Relaxed structures from a DFT study of the Σ35 (513)[11-2] symmetric tilt grain boundary in rock-salt HfN

They can include metastable forms and reference structures, such as a clean host or a free molecule. Learned potentials proposed many of the starting structures, and made any amorphous part.

One form of the boundary (64 Hf and 64 N atoms), relaxed in r2SCAN:
128
Lattice="5.5424 0 0 -1.8475 10.9297 0 0 0 25.7124" pbc="T T T"
N 2.567 1.357 0.021
Hf 3.503 3.389 0.386
Hf 2.59 8.85 0.37
N 4.412 5.429 0.749
N 3.468 10.901 0.739
Hf -0.194 7.46 1.121
Hf 0.733 1.992 1.183
N 0.721 9.486 1.532
N 1.665 4.008 1.556
Hf 2.587 6.026 1.91
Hf 3.491 0.576 1.956
N 4.398 2.613 2.303
N 3.473 8.091 2.263
Hf -0.219 4.638 2.653
Hf -1.169 10.133 2.656
N 1.68 1.184 3.132
N 0.792 6.634 3.075
Hf 1.616 8.706 3.492
Hf 2.579 3.209 3.578
N 2.537 10.704 3.825
N 3.498 5.242 3.854
Hf -1.068 7.277 4.117
Hf -0.191 1.81 4.224
N -0.221 9.338 4.417
N 0.751 3.903 4.482
Hf 1.684 5.914 5.05
Hf 2.627 0.443 5.051
N 2.657 7.854 5.421
N 3.443 2.424 5.58
Hf 4.557 4.362 5.673
Hf 3.54 9.826 5.653
N -0.162 6.382 5.795
N -0.673 9.138 7.077
Hf 4.907 1.633 7.205
Hf 4.023 7.128 7.176
N 2.995 5.162 7.314
N 2.127 10.562 7.378
Hf 2.159 3.146 7.646
Hf 1.134 8.662 7.916
N 1.139 1.144 8.34
N 0.196 6.629 8.464
Hf -0.688 4.548 8.707
Hf -1.601 10.035 8.719
N 3.865 2.531 8.97
N 2.986 7.972 9.038
Hf 2.968 0.525 9.313
Hf 2.029 5.957 9.33
N 1.18 3.919 9.704
N 0.261 9.386 9.798
Hf 0.177 1.946 10.168
Hf -0.758 7.38 10.243
N 3.868 5.349 10.552
N 2.962 10.832 10.586
Hf 2.967 3.305 10.871
Hf 2.07 8.769 10.963
N 2.053 1.289 11.3
N 1.142 6.745 11.321
Hf 0.201 4.731 11.709
Hf -0.699 10.195 11.716
N 4.801 2.703 12.087
N 3.886 8.181 12.148
Hf 3.918 0.665 12.468
Hf 2.995 6.12 12.473
N 2.054 4.095 12.837
N 1.127 9.573 12.877
Hf 1.105 2.079 13.226
Hf 0.192 7.54 13.242
N 0.227 0.028 13.595
N -0.718 5.5 13.605
Hf 3.888 3.47 13.978
Hf 2.962 8.938 14.039
N 2.974 1.444 14.388
N 2.03 6.921 14.412
Hf 1.108 4.904 14.767
Hf 0.204 10.354 14.812
N 0.222 2.839 15.12
N -0.703 8.317 15.159
Hf 4.864 0.797 15.512
Hf 3.914 6.291 15.509
N 2.903 4.296 15.931
N 2.015 9.746 15.988
Hf 2.079 2.223 16.348
Hf 1.116 7.721 16.434
N 1.158 0.225 16.681
N 0.197 5.688 16.71
Hf 4.763 3.652 16.973
Hf 3.886 9.12 17.08
N 3.916 1.592 17.273
N 2.944 7.027 17.339
Hf 2.01 5.016 17.906
Hf 1.067 10.487 17.907
N 1.038 3.076 18.277
N 0.252 8.506 18.436
Hf 0.155 1.103 18.509
Hf -0.862 6.568 18.529
N 3.857 4.548 18.651
N 4.368 1.792 19.933
Hf -0.328 3.802 20.032
Hf -1.212 9.297 20.061
N 1.568 0.367 20.234
N 0.7 5.768 20.17
Hf 1.535 7.783 20.502
Hf 2.561 2.267 20.772
N 2.556 9.786 21.196
N 3.499 4.301 21.321
Hf 5.296 0.895 21.575
Hf 4.383 6.382 21.563
N -0.171 8.399 21.827
N 0.709 2.957 21.894
Hf 1.666 4.973 22.186
Hf 0.727 10.404 22.169
N 2.515 7.01 22.56
N 3.434 1.544 22.654
Hf 3.518 8.983 23.025
Hf 4.453 3.549 23.099
N 0.733 0.098 23.442
N -0.173 5.58 23.408
Hf 0.728 7.625 23.727
Hf 1.625 2.16 23.819
N 2.553 4.184 24.177
N 1.642 9.641 24.156
Hf 4.394 0.735 24.572
Hf 3.494 6.199 24.565
N -1.106 8.227 24.943
N -0.191 2.748 25.005
Hf 0.7 4.81 25.329
Hf -0.223 10.264 25.325
N 1.641 6.835 25.693

One form of the boundary (32 Hf and 32 N atoms), relaxed in r2SCAN:
64
Lattice="5.5424 0 0 -0.9237 5.4649 0 0 0 25.7183" pbc="T T T"
Hf 3.619 3.348 0.22
N 4.506 5.402 0.56
Hf 0.838 1.961 0.954
N 1.772 3.972 1.364
Hf 3.613 0.526 1.766
N 4.519 2.584 2.113
Hf -0.106 4.616 2.478
N 1.806 1.142 2.91
Hf 2.666 3.193 3.336
N 3.579 5.213 3.692
Hf -0.038 1.774 3.983
N 0.838 3.838 4.345
Hf 2.713 0.394 4.994
N 3.675 2.367 5.198
Hf 4.621 4.384 5.479
N 0.836 0.914 5.675
Hf 4.862 1.652 7.015
N 2.919 5.163 7.023
Hf 1.992 3.256 7.695
N 1.024 1.209 8.294
Hf 4.705 4.595 8.527
N 3.777 2.544 8.823
Hf 2.847 0.543 9.13
N 1.053 3.957 9.576
Hf 0.045 1.973 10.028
N 3.771 5.403 10.413
Hf 2.877 3.343 10.736
N 1.942 1.326 11.137
Hf 0.116 4.761 11.52
N 4.702 2.742 11.945
Hf 3.802 0.696 12.319
N 1.941 4.135 12.689
Hf 0.999 2.117 13.08
N 0.112 0.063 13.419
Hf 3.78 3.504 13.813
N 2.847 1.492 14.223
Hf 1.005 4.939 14.625
N 0.099 2.881 14.972
Hf 4.725 0.849 15.337
N 2.813 4.323 15.769
Hf 1.953 2.272 16.195
N 1.04 0.252 16.551
Hf 4.657 3.691 16.842
N 3.781 1.627 17.205
Hf 1.906 5.071 17.854
N 0.944 3.098 18.057
Hf -0.002 1.081 18.338
N 3.783 4.55 18.534
N 1.7 0.302 19.883
Hf -0.243 3.812 19.874
Hf 2.626 2.209 20.554
N 3.595 4.256 21.153
Hf -0.086 0.87 21.386
N 0.842 2.921 21.682
Hf 1.772 4.922 21.989
N 3.566 1.508 22.435
Hf 4.573 3.492 22.887
N 0.848 0.062 23.272
Hf 1.742 2.122 23.596
N 2.676 4.139 23.996
Hf 4.503 0.704 24.379
N -0.083 2.723 24.805
Hf 0.817 4.768 25.178
N 2.678 1.33 25.549

One form of the boundary (30 Hf and 30 N atoms), relaxed in r2SCAN:
60
Lattice="5.5424 0 0 -0.9237 5.4649 0 0 0 23.9859" pbc="T T T"
Hf -0.007 1.413 0.167
N 0.905 3.446 0.531
Hf 2.771 0 0.938
N 3.714 2.019 1.346
Hf 4.626 4.052 1.709
N 0.907 0.64 2.066
Hf 1.857 2.663 2.436
N 2.802 4.658 2.876
Hf 4.608 1.236 3.295
N 0.001 3.267 3.619
Hf 0.942 5.304 3.96
N 2.806 1.869 4.355
Hf 3.732 3.871 4.909
N -0.004 0.434 5.21
Hf 1.01 2.427 5.438
N 1.926 4.553 5.669
Hf 3.973 0.888 6.935
N 4.79 3.003 6.935
Hf 0.256 5.018 6.935
N 1.926 4.553 8.2
Hf 1.01 2.427 8.432
N -0.004 0.434 8.659
Hf 3.732 3.871 8.96
N 2.806 1.869 9.515
Hf 0.942 5.304 9.909
N 0.001 3.267 10.25
Hf 4.608 1.236 10.574
N 2.802 4.658 10.994
Hf 1.857 2.663 11.433
N 0.907 0.64 11.803
Hf 4.626 4.052 12.16
N 3.714 2.019 12.524
Hf 2.771 0 12.931
N 0.905 3.446 13.339
Hf -0.007 1.413 13.702
N 3.712 4.825 14.059
Hf 2.762 2.802 14.429
N 1.817 0.807 14.869
Hf 0.011 4.229 15.288
N 4.618 2.198 15.612
Hf 3.677 0.161 15.953
N 1.813 3.595 16.347
Hf 0.887 1.594 16.902
N 4.622 5.031 17.203
Hf 3.609 3.037 17.431
N 2.693 0.912 17.662
Hf 4.363 0.447 18.928
N -0.172 2.462 18.928
Hf 0.645 4.577 18.928
N 2.693 0.912 20.193
Hf 3.609 3.037 20.425
N 4.622 5.031 20.652
Hf 0.887 1.594 20.953
N 1.813 3.595 21.508
Hf 3.677 0.161 21.902
N 4.618 2.198 22.243
Hf 0.011 4.229 22.567
N 1.817 0.807 22.987
Hf 2.762 2.802 23.426
N 3.712 4.825 23.796

One form of the boundary (32 Hf and 32 N atoms), relaxed in r2SCAN:
64
Lattice="5.5424 0 0 -0.9237 5.4649 0 0 0 26.4452" pbc="T T T"
Hf 3.596 3.419 0.15
N 5.415 0.001 0.503
Hf 0.842 2.022 0.927
N 1.753 4.047 1.311
Hf 3.592 0.593 1.702
N 4.483 2.645 2.065
Hf -0.129 4.682 2.42
N 1.791 1.214 2.884
Hf 2.647 3.26 3.316
N 3.588 5.28 3.585
Hf -0.073 1.828 3.974
N 0.789 3.91 4.258
Hf 2.619 0.479 4.792
N 3.666 2.407 5.183
Hf 4.604 4.373 5.499
N 0.784 0.955 5.692
Hf 4.888 1.657 7.089
N 0.171 3.643 7.088
Hf 1.897 3.084 8.053
N 1.025 1.145 8.523
Hf 4.739 4.531 8.784
N 3.821 2.482 9.085
Hf 2.845 0.526 9.537
N 1.047 3.895 9.893
Hf 0.035 1.905 10.308
N 3.8 5.334 10.727
Hf 2.888 3.289 11.057
N 1.956 1.258 11.451
Hf 0.121 4.689 11.827
N 4.704 2.672 12.252
Hf 3.823 0.629 12.61
N 1.949 4.079 12.99
Hf 1.022 2.046 13.372
N -0.796 5.464 13.726
Hf 3.776 3.443 14.149
N 2.865 1.418 14.534
Hf 1.027 4.872 14.925
N 0.136 2.82 15.288
Hf 4.748 0.783 15.643
N 2.828 4.251 16.107
Hf 1.971 2.205 16.538
N 1.031 0.185 16.808
Hf 4.691 3.637 17.196
N 3.829 1.555 17.48
Hf 2 4.986 18.015
N 0.953 3.058 18.406
Hf 0.015 1.092 18.721
N 3.835 4.51 18.914
N 4.448 1.822 20.311
Hf -0.269 3.808 20.311
Hf 2.722 2.381 21.275
N 3.594 4.32 21.745
Hf -0.12 0.934 22.006
N 0.798 2.982 22.307
Hf 1.774 4.939 22.76
N 3.571 1.57 23.116
Hf 4.584 3.559 23.531
N 0.819 0.13 23.949
Hf 1.73 2.176 24.28
N 2.663 4.207 24.674
Hf 4.497 0.775 25.049
N -0.085 2.793 25.475
Hf 0.796 4.836 25.832
N 2.67 1.386 26.212

The cleaved cell (32 Hf and 32 N atoms, net moment 1.4 μB), relaxed in r2SCAN:
64
Lattice="5.5424 0 0 -0.9237 5.4649 0 0 0 38.7183" pbc="T T F"
Hf 4.738 1.686 7.163
N 2.944 5.261 7.51
Hf 1.99 3.306 7.8
N 0.964 1.197 8.176
Hf 4.713 4.611 8.546
N 3.781 2.548 8.887
Hf 2.775 0.578 9.227
N 1.051 3.976 9.688
Hf 0.057 1.974 10.089
N 3.789 5.384 10.453
Hf 2.893 3.335 10.788
N 1.938 1.326 11.229
Hf 0.126 4.756 11.608
N 4.711 2.744 12.014
Hf 3.811 0.699 12.39
N 1.959 4.134 12.76
Hf 1.01 2.115 13.14
N 0.114 0.067 13.486
Hf 3.786 3.506 13.891
N 2.855 1.488 14.289
Hf 1.002 4.944 14.704
N 0.106 2.882 15.038
Hf 4.738 0.844 15.407
N 2.82 4.324 15.838
Hf 1.964 2.273 16.26
N 1.05 0.251 16.628
Hf 4.666 3.692 16.913
N 3.789 1.628 17.281
Hf 1.919 5.064 17.911
N 0.953 3.097 18.135
Hf 0.003 1.084 18.401
N 3.794 4.549 18.608
Hf -0.23 3.816 19.946
N 1.716 0.302 19.956
Hf 2.645 2.206 20.63
N 3.613 4.258 21.228
Hf -0.068 0.879 21.46
N 0.86 2.926 21.743
Hf 1.793 4.915 22.083
N 3.584 1.505 22.511
Hf 4.594 3.488 22.954
N 0.861 0.06 23.351
Hf 1.752 2.122 23.653
N 2.695 4.133 24.075
Hf 4.519 0.705 24.455
N -0.07 2.719 24.896
Hf 0.83 4.765 25.259
N 2.693 1.325 25.619
Hf 3.616 3.347 26.005
N 4.52 5.4 26.343
Hf 0.863 1.955 26.778
N 1.781 3.987 27.131
Hf 3.653 0.52 27.572
N 4.533 2.572 27.929
Hf -0.089 4.604 28.249
N 1.798 1.153 28.733
Hf 2.63 3.214 29.088
N 3.618 5.211 29.492
Hf -0.051 1.779 29.97
N 0.764 3.824 30.16
Hf 2.651 0.522 30.674
N 3.67 2.416 30.835
Hf 4.549 4.419 31.209
N 0.85 0.761 31.556

The cleaved cell (32 Hf and 32 N atoms, net moment 0.6 μB), relaxed in r2SCAN:
64
Lattice="5.5424 0 0 -0.9237 5.4649 0 0 0 38.7183" pbc="T T F"
N 0.115 0.652 7.005
Hf 3.588 4.43 7.226
N 2.925 2.43 7.682
Hf 1.939 0.566 7.854
Hf 4.748 1.738 8.558
N 2.911 5.234 9.056
Hf 2.013 3.197 9.5
N 1.088 1.168 9.812
Hf -0.766 4.593 10.262
N 3.837 2.551 10.611
Hf 2.933 0.53 10.94
N 1.096 3.985 11.408
Hf 0.168 1.946 11.718
N 3.841 5.391 12.145
Hf 2.935 3.35 12.529
N 1.993 1.32 12.91
Hf 0.149 4.745 13.277
N 4.78 2.723 13.651
Hf 3.862 0.707 14.046
N 2.003 4.138 14.444
Hf 1.054 2.12 14.84
N 0.168 0.07 15.172
Hf 3.856 3.498 15.581
N 2.909 1.484 15.967
Hf 1.074 4.931 16.368
N 0.17 2.881 16.734
Hf 4.784 0.852 17.082
N 2.868 4.327 17.523
Hf 2.006 2.281 17.942
N 1.102 0.256 18.297
Hf 4.71 3.685 18.583
N 3.842 1.628 18.956
Hf 1.971 5.079 19.604
N 1.002 3.103 19.808
Hf 0.065 1.082 20.098
N 3.847 4.558 20.28
N 1.763 0.307 21.614
Hf -0.183 3.822 21.619
Hf 2.691 2.218 22.31
N 3.649 4.266 22.901
Hf -0.033 0.877 23.129
N 0.898 2.93 23.445
Hf 1.815 4.948 23.717
N 3.625 1.524 24.197
Hf 4.625 3.515 24.64
N 0.909 0.075 25.04
Hf 1.807 2.132 25.367
N 2.746 4.149 25.76
Hf 4.554 0.718 26.106
N -0.022 2.742 26.528
Hf 0.899 4.789 26.938
N 2.752 1.352 27.274
Hf 3.71 3.345 27.73
N 4.574 5.402 28.068
Hf 0.899 1.961 28.394
N 1.839 3.983 28.868
Hf 3.617 0.563 29.239
N 4.604 2.577 29.631
Hf 0.012 4.601 30.145
N 1.742 1.179 30.305
Hf 2.706 3.338 30.806
N 3.737 5.236 30.984
Hf -0.025 1.778 31.36
N 0.915 3.574 31.713
